Relaxed structures from a DFT study of an adlayer of OH on Al/Ni-terminated NiAl(110)

They can include metastable forms and reference structures, such as a clean host or a free molecule. Learned potentials proposed many of the starting structures, and made any amorphous part.

A slab (Al32H14Ni32O14), relaxed in rev-vdW-DF2 with the first 32 atoms held:
92
Lattice="9.9787 0 0 -3.3262 9.408 0 0 0 22.5" pbc="T T F"
Ni 0 0 6
Al 2.495 0 6
Ni 4.989 0 6
Al 7.484 0 6
Al -0.832 2.352 6
Ni 1.663 2.352 6
Al 4.158 2.352 6
Ni 6.652 2.352 6
Ni -1.663 4.704 6
Al 0.832 4.704 6
Ni 3.326 4.704 6
Al 5.821 4.704 6
Al -2.495 7.056 6
Ni 0 7.056 6
Al 2.495 7.056 6
Ni 4.989 7.056 6
Al 0.832 1.176 8.037
Ni 3.326 1.176 8.037
Al 5.821 1.176 8.037
Ni 8.316 1.176 8.037
Ni 0 3.528 8.037
Al 2.495 3.528 8.037
Ni 4.989 3.528 8.037
Al 7.484 3.528 8.037
Al -0.832 5.88 8.037
Ni 1.663 5.88 8.037
Al 4.158 5.88 8.037
Ni 6.653 5.88 8.037
Ni -1.663 8.232 8.037
Al 0.832 8.232 8.037
Ni 3.326 8.232 8.037
Al 5.821 8.232 8.037
Al 2.535 0.003 10
Al -0.805 2.372 9.97
Al 4.184 2.362 9.975
Al 0.837 4.703 10.015
Al 5.817 4.671 9.993
Al 2.481 7.025 9.989
Al 7.472 7.028 10.006
Al 4.189 9.385 10.012
Ni 6.69 2.346 10.146
Ni 1.714 2.367 10.113
Ni 4.992 7.012 10.141
Ni -3.295 9.376 10.137
Ni 1.699 9.383 10.135
Ni -1.647 4.693 10.162
Ni 3.342 4.685 10.158
Ni 0.016 7.028 10.166
Ni 8.49 1.152 11.815
Ni -1.505 8.124 11.823
Ni 3.438 8.063 11.836
Ni 3.538 1.144 11.851
Ni 0.171 3.423 11.875
Ni 5.12 3.41 11.888
Ni 1.846 5.731 11.903
Ni 6.738 5.7 11.853
Al 0.995 1.164 12.181
Al 5.941 1.02 12.268
Al -1.108 5.944 12.961
Al 5.659 8.503 13.007
Al 4.049 6.075 13.141
Al 0.553 8.359 13.067
Al 7.211 3.514 13.192
Al 2.346 3.707 13.216
O -2.55 9.046 13.335
O 7.31 1.674 13.427
O 2.384 1.852 13.441
O 5.827 6.678 13.425
O 2.305 8.806 13.442
O -0.965 4.082 13.457
O 0.64 6.477 13.474
O 4.139 4.242 13.586
H 7.691 0.991 14.141
H 6.583 6.518 14.121
H 2.75 8.213 14.135
H 2.701 1.23 14.163
H -2.029 8.964 14.174
H -0.381 3.941 14.251
H 4.917 4.043 14.264
H 1.007 5.99 14.26
O -1.927 6.298 14.608
O -0.234 8.968 14.649
O 5.07 9.16 14.611
O 3.446 6.789 14.734
O 6.378 3.88 14.762
O 1.486 4.24 14.756
H -1.553 7.061 15.085
H 4.555 8.515 15.133
H 6.742 4.655 15.23
H 2.932 6.186 15.297
H 0.309 8.98 15.455
H 1.715 3.826 15.604

A slab (Al32H14Ni32O14), relaxed in rev-vdW-DF2 with the first 32 atoms held:
92
Lattice="9.9787 0 0 -3.3262 9.408 0 0 0 22.5" pbc="T T F"
Ni 0 0 6
Al 2.495 0 6
Ni 4.989 0 6
Al 7.484 0 6
Al -0.832 2.352 6
Ni 1.663 2.352 6
Al 4.158 2.352 6
Ni 6.652 2.352 6
Ni -1.663 4.704 6
Al 0.832 4.704 6
Ni 3.326 4.704 6
Al 5.821 4.704 6
Al -2.495 7.056 6
Ni 0 7.056 6
Al 2.495 7.056 6
Ni 4.989 7.056 6
Al 0.832 1.176 8.037
Ni 3.326 1.176 8.037
Al 5.821 1.176 8.037
Ni 8.316 1.176 8.037
Ni 0 3.528 8.037
Al 2.495 3.528 8.037
Ni 4.989 3.528 8.037
Al 7.484 3.528 8.037
Al -0.832 5.88 8.037
Ni 1.663 5.88 8.037
Al 4.158 5.88 8.037
Ni 6.653 5.88 8.037
Ni -1.663 8.232 8.037
Al 0.832 8.232 8.037
Ni 3.326 8.232 8.037
Al 5.821 8.232 8.037
Al 9.136 2.322 9.973
Al 4.178 2.371 10.003
Al 0.859 4.692 10.004
Al 5.828 4.699 10.013
Al 7.473 7.026 9.973
Al 2.515 7.076 10.003
Al -0.804 9.396 10.004
Al 4.164 9.403 10.014
Ni 1.705 2.343 10.128
Ni 8.321 4.664 10.105
Ni 0.042 7.046 10.128
Ni 6.658 9.368 10.105
Ni 5.025 0.005 10.165
Ni 6.665 2.343 10.151
Ni 3.362 4.71 10.165
Ni 5.002 7.046 10.151
Ni 0.109 3.377 11.813
Ni -1.553 8.081 11.813
Ni 3.505 1.11 11.861
Ni 8.45 1.068 11.871
Ni 5.17 3.434 11.9
Ni 1.841 5.815 11.861
Ni 6.787 5.772 11.871
Ni 3.506 8.138 11.901
Al 0.922 1.077 12.176
Al -0.74 5.78 12.177
Al 5.623 1.299 13.14
Al 2.195 3.675 13.065
Al 3.959 6.002 13.142
Al 0.533 8.379 13.066
Al 7.293 3.683 13.216
Al 5.63 8.386 13.218
O 2.237 1.824 13.419
O -0.913 4.226 13.354
O 0.574 6.527 13.419
O -2.576 8.93 13.353
O 7.424 1.793 13.515
O 3.97 4.117 13.523
O 5.76 6.495 13.515
O 2.308 8.822 13.524
H -0.273 4.147 14.128
H -1.938 8.85 14.127
H 2.553 1.292 14.194
H 4.376 3.494 14.216
H 0.889 5.995 14.195
H 2.714 8.201 14.218
H 7.82 1.206 14.253
H 6.157 5.907 14.252
O 1.367 4.246 14.646
O -0.295 8.951 14.646
O 5.024 1.999 14.738
O 3.36 6.702 14.739
O 6.784 4.42 14.783
O 5.122 9.123 14.785
H 4.458 1.398 15.252
H 6.229 3.851 15.345
H 2.793 6.101 15.252
H 4.571 8.554 15.348
H 1.521 3.758 15.472
H -0.142 8.465 15.474

A slab (Al32H16Ni32O16), relaxed in rev-vdW-DF2 with the first 32 atoms held:
96
Lattice="9.9787 0 0 -3.3262 9.408 0 0 0 22.5" pbc="T T F"
Ni 0 0 6
Al 2.495 0 6
Ni 4.989 0 6
Al 7.484 0 6
Al -0.832 2.352 6
Ni 1.663 2.352 6
Al 4.158 2.352 6
Ni 6.652 2.352 6
Ni -1.663 4.704 6
Al 0.832 4.704 6
Ni 3.326 4.704 6
Al 5.821 4.704 6
Al -2.495 7.056 6
Ni 0 7.056 6
Al 2.495 7.056 6
Ni 4.989 7.056 6
Al 0.832 1.176 8.037
Ni 3.326 1.176 8.037
Al 5.821 1.176 8.037
Ni 8.316 1.176 8.037
Ni 0 3.528 8.037
Al 2.495 3.528 8.037
Ni 4.989 3.528 8.037
Al 7.484 3.528 8.037
Al -0.832 5.88 8.037
Ni 1.663 5.88 8.037
Al 4.158 5.88 8.037
Ni 6.653 5.88 8.037
Ni -1.663 8.232 8.037
Al 0.832 8.232 8.037
Ni 3.326 8.232 8.037
Al 5.821 8.232 8.037
Al -0.813 2.342 9.985
Al 4.188 2.335 9.996
Al 0.862 4.689 9.989
Al 5.856 4.687 10.007
Al 2.511 7.036 9.995
Al -2.481 7.053 9.983
Al -0.795 9.388 9.982
Al 4.184 9.368 9.996
Ni 1.694 2.324 10.135
Ni -1.624 4.707 10.147
Ni 3.362 4.666 10.147
Ni 0.033 7.03 10.119
Ni 5.002 7.01 10.139
Ni 1.708 9.393 10.133
Ni 6.713 2.312 10.206
Ni -3.272 9.386 10.154
Ni 3.494 1.034 11.831
Ni 8.528 1.001 11.821
Ni 0.168 3.406 11.819
Ni 5.184 3.395 11.845
Ni 1.832 5.745 11.841
Ni 6.845 5.823 11.841
Ni -1.442 8.105 11.821
Ni 3.477 8.086 11.853
Al 0.965 1.325 12.703
Al 7.431 3.364 12.661
Al 5.695 0.983 12.757
Al 2.638 3.664 12.774
Al -0.914 5.713 12.798
Al 4.302 6.034 12.814
Al 0.655 8.096 13.109
Al 5.841 8.45 13.091
O 2.565 1.946 13.331
O -0.988 3.968 13.338
O 4.246 4.309 13.348
O 7.335 1.595 13.393
O 0.698 6.297 13.376
O 5.918 6.678 13.391
O 2.339 8.677 13.385
O -2.364 9.007 13.417
H 7.735 0.977 14.117
H -1.622 8.87 14.134
H 3.897 1.811 14.299
H -0.45 2.736 14.288
H 5.603 4.24 14.282
H 1.193 5.061 14.295
H 7.274 6.553 14.336
H 2.935 7.464 14.346
O 4.837 1.554 14.586
O 0.155 1.982 14.593
O 6.498 3.879 14.592
O 1.818 4.314 14.599
O -1.783 6.245 14.626
O 3.497 6.667 14.627
O -0.258 8.473 14.702
O 5.241 9.189 14.698
H 5.281 2.355 14.939
H -0.404 1.243 14.958
H 1.286 3.587 14.993
H 7.004 4.604 15.014
H 2.903 5.975 14.988
H -1.271 7.025 14.978
H 4.734 8.6 15.282
H 0.144 9.147 15.278

A slab (Al32H16Ni32O16), relaxed in rev-vdW-DF2 with the first 32 atoms held:
96
Lattice="9.9787 0 0 -3.3262 9.408 0 0 0 22.5" pbc="T T F"
Ni 0 0 6
Al 2.495 0 6
Ni 4.989 0 6
Al 7.484 0 6
Al -0.832 2.352 6
Ni 1.663 2.352 6
Al 4.158 2.352 6
Ni 6.652 2.352 6
Ni -1.663 4.704 6
Al 0.832 4.704 6
Ni 3.326 4.704 6
Al 5.821 4.704 6
Al -2.495 7.056 6
Ni 0 7.056 6
Al 2.495 7.056 6
Ni 4.989 7.056 6
Al 0.832 1.176 8.037
Ni 3.326 1.176 8.037
Al 5.821 1.176 8.037
Ni 8.316 1.176 8.037
Ni 0 3.528 8.037
Al 2.495 3.528 8.037
Ni 4.989 3.528 8.037
Al 7.484 3.528 8.037
Al -0.832 5.88 8.037
Ni 1.663 5.88 8.037
Al 4.158 5.88 8.037
Ni 6.653 5.88 8.037
Ni -1.663 8.232 8.037
Al 0.832 8.232 8.037
Ni 3.326 8.232 8.037
Al 5.821 8.232 8.037
Al -0.81 2.331 9.992
Al 4.184 2.339 9.99
Al 0.853 4.683 9.993
Al 5.847 4.691 9.99
Al -2.469 7.043 9.99
Al 2.516 7.035 9.992
Al -0.806 9.396 9.99
Al 4.179 9.387 9.993
Ni 1.691 2.321 10.144
Ni 6.692 2.334 10.146
Ni -1.623 4.686 10.147
Ni 3.354 4.672 10.144
Ni 0.039 7.039 10.146
Ni 5.018 7.024 10.144
Ni -3.298 9.376 10.143
Ni 1.703 9.39 10.147
Ni 8.481 1.039 11.834
Ni 3.517 1.061 11.832
Ni 0.164 3.389 11.835
Ni 5.18 3.413 11.832
Ni 1.828 5.742 11.835
Ni 6.843 5.765 11.832
Ni -1.473 8.117 11.831
Ni 3.49 8.093 11.834
Al 5.751 1.014 12.753
Al 0.959 1.302 12.774
Al 7.412 3.368 12.76
Al 2.624 3.653 12.768
Al -0.902 5.718 12.754
Al 4.286 6.006 12.772
Al 0.759 8.073 12.76
Al 5.949 8.358 12.773
O 2.564 1.943 13.344
O 4.227 4.296 13.343
O 5.891 6.647 13.344
O -2.425 8.999 13.345
O 7.341 1.636 13.371
O -0.975 3.988 13.372
O 0.688 6.341 13.37
O 2.351 8.692 13.371
H 7.846 0.382 14.29
H 3.876 1.789 14.303
H -0.467 2.735 14.289
H 5.537 4.141 14.301
H 1.194 5.086 14.29
H 7.202 6.492 14.303
H 2.857 7.437 14.289
H -1.114 8.845 14.303
O 4.805 1.517 14.625
O 0.15 1.994 14.615
O 6.465 3.866 14.623
O 1.813 4.347 14.617
O -1.848 6.221 14.625
O 3.475 6.697 14.615
O -0.186 8.571 14.623
O 5.138 9.049 14.614
H 4.628 0.635 15.017
H -0.389 1.278 15.014
H 6.284 2.985 15.015
H 1.275 3.63 15.016
H 7.955 5.34 15.019
H 2.937 5.979 15.013
H -0.366 7.689 15.015
H 4.599 8.332 15.013

A slab (Al32H16Ni32O16), relaxed in rev-vdW-DF2 with the first 32 atoms held:
96
Lattice="9.9787 0 0 -3.3262 9.408 0 0 0 22.5" pbc="T T F"
Ni 0 0 6
Al 2.495 0 6
Ni 4.989 0 6
Al 7.484 0 6
Al -0.832 2.352 6
Ni 1.663 2.352 6
Al 4.158 2.352 6
Ni 6.652 2.352 6
Ni -1.663 4.704 6
Al 0.832 4.704 6
Ni 3.326 4.704 6
Al 5.821 4.704 6
Al -2.495 7.056 6
Ni 0 7.056 6
Al 2.495 7.056 6
Ni 4.989 7.056 6
Al 0.832 1.176 8.037
Ni 3.326 1.176 8.037
Al 5.821 1.176 8.037
Ni 8.316 1.176 8.037
Ni 0 3.528 8.037
Al 2.495 3.528 8.037
Ni 4.989 3.528 8.037
Al 7.484 3.528 8.037
Al -0.832 5.88 8.037
Ni 1.663 5.88 8.037
Al 4.158 5.88 8.037
Ni 6.653 5.88 8.037
Ni -1.663 8.232 8.037
Al 0.832 8.232 8.037
Ni 3.326 8.232 8.037
Al 5.821 8.232 8.037
Ni 3.375 4.799 9.928
Ni 4.977 7.045 9.936
Ni 9.966 0.008 9.991
Ni 4.966 0.103 10.034
Ni 1.567 2.308 10.009
Ni 6.589 2.299 9.998
Ni -1.635 4.692 9.968
Ni 0.007 7.057 9.983
Al 4.096 2.44 10.057
Al 5.893 4.7 10.095
Al -2.475 7.03 10.124
Al -0.856 9.351 10.129
Al 4.177 9.381 10.123
Al 9.1 2.346 10.217
Al 0.841 4.714 10.167
Al 2.458 7.112 10.214
Ni 2.4 3.759 11.793
Ni 2.926 1.372 11.925
Ni 3.927 6.104 11.932
Ni 4.811 3.929 12.016
Ni 6.359 6.091 12.03
Ni 5.475 8.306 11.966
Ni 0.413 1.214 12.075
Ni -2.072 8.39 12.056
Al 5.954 1.133 12.155
O 4.591 2.125 12.923
Al 0.357 8.647 12.908
O 7.22 2.052 13.047
O -1.211 4.459 13.039
O 2.144 9.041 13.04
Al 7.034 3.858 13.129
Al -1.37 6.291 13.186
O 0.361 6.87 13.232
H -0.457 3.835 13.258
H 7.657 1.519 13.85
H 0.972 6.325 13.848
H 2.664 8.488 13.76
H 4.518 2.186 13.898
O 0.385 2.466 13.881
Al 2.984 4.478 14.026
Al 1.949 1.43 14.146
Al 4.681 6.778 14.141
Al 6.298 9.097 14.149
H -0.326 2.235 14.52
O 3.334 0.041 14.6
O 8.296 0.718 14.816
O 3.297 7.736 14.839
O 2.94 2.799 14.949
O 6.619 4.027 14.886
O 1.621 5.33 14.852
H 5.269 4.643 15.017
O 4.367 5.18 14.994
O -1.703 6.362 15.005
H 4.161 0.263 15.064
H 0.886 4.733 15.079
O 6.02 7.547 15.099
H 6.903 7.036 15.181
H 7.653 0.207 15.342
O 0.954 0.381 15.297
H 7.224 4.661 15.325
H 2.662 7.159 15.306
H -0.955 6.65 15.552
H -1.783 9.099 15.65
H 3.022 2.88 15.917
